Relaxed point defects in Ba4Ir2O9 (P321)

Each is one defect in a periodic cell, named by the atoms that it adds and removes. Nearby atoms may have rearranged, and its site needn't be the most stable one. Unless it was free, the lattice is the bulk crystal's, which may come from another functional.

One O vacancy (Ba24Ir12O53, net moment 1.1 μB), relaxed in r2SCAN:
89
Lattice="10.0305 0 0 -5.0152 -8.6672 8.6357 20.0609 -0.0056 -17.277" pbc="T T T"
O 19.178 -1.43 -15.291
O 24.331 -1.467 -15.079
Ba 26.773 -0.094 -15.123
Ir 25.05 -2.861 -13.734
Ba 18.357 -2.857 -12.931
O 20.722 -1.289 -12.926
Ba 23.252 -0.13 -12.885
O 15.855 -1.42 -12.758
O 25.836 -4.278 -12.72
O 23.433 -2.853 -12.722
Ba 16.756 -5.853 -10.82
O 21.631 -5.689 -10.831
O 19.183 -4.467 -10.827
Ba 21.607 -2.902 -10.789
O 19.138 -1.403 -10.557
O 21.706 -0.063 -10.537
Ir 20.053 -5.782 -9.479
O 15.767 -4.348 -8.814
O 13.4 -2.766 -8.796
O 15.97 -1.498 -8.807
Ba 18.476 -8.657 -8.616
Ba 13.312 -5.679 -8.624
Ba 18.345 -2.996 -8.617
O 18.393 -5.885 -8.485
O 20.787 -4.304 -8.476
O 20.967 -7.137 -8.444
Ir 15.059 -2.876 -7.795
O 16.648 -8.645 -6.672
O 14.122 -7.23 -6.663
O 9.25 -1.479 -6.673
Ba 16.624 -5.799 -6.501
O 16.647 -2.979 -6.457
Ba 11.798 -2.792 -6.501
Ba 16.78 -0.081 -6.452
O 14.219 -4.191 -6.443
O 14.369 -1.468 -6.44
Ir 14.999 -8.649 -5.682
Ir 10.041 -0.01 -5.709
Ir 15.106 -2.885 -5.101
O 18.756 -6.247 -4.932
O 11.067 -4.738 -4.877
O 13.514 -8.591 -4.283
O 15.796 -7.385 -4.282
Ba 13.577 -5.712 -4.252
O 10.775 -1.315 -4.304
O 8.566 -0.011 -4.31
Ba 13.357 -0.018 -4.306
Ba 8.356 -2.845 -4.242
O 15.954 -4.333 -4.107
O 13.497 -2.843 -4.062
O 5.967 -1.528 -4.095
Ir 10.158 -5.94 -3.809
Ir 15.014 -8.65 -2.884
Ir 10.038 -0.003 -2.907
O 9.334 -7.121 -2.349
O 11.525 -5.64 -2.323
Ba 11.754 -8.618 -2.121
Ba 6.73 -5.848 -2.094
Ba 11.613 -2.879 -2.13
O 9.073 -4.387 -2.03
O 14.259 -7.164 -1.891
O 9.14 -1.411 -1.93
O 11.702 -0.057 -1.933
Ir 9.978 -5.724 -0.92
O 5.708 -4.359 -0.157
O 3.328 -2.78 -0.165
O 5.892 -1.505 -0.148
Ba 8.47 -8.649 -0.003
O 10.917 -7.113 0.007
Ba 3.261 -5.658 0.015
Ba 8.284 -2.967 0.042
O 8.379 -5.883 0.182
O 10.722 -4.299 0.181
Ir 4.981 -2.873 0.855
O 6.697 -8.61 1.953
O 4.136 -7.25 1.955
Ba 6.583 -5.767 2.179
O 4.124 -4.187 2.203
O 6.556 -2.948 2.21
Ba 1.665 -2.817 2.17
O 0.867 -7.138 4.094
O 8.405 -5.85 4.116
O 0.735 -4.341 4.109
O 5.768 -7.4 4.322
Ba 3.364 -5.787 4.335
Ir -0.007 -5.779 5.104
Ba 1.72 -8.574 6.473
O -0.698 -7.196 6.452
O 4.231 -7.197 6.7
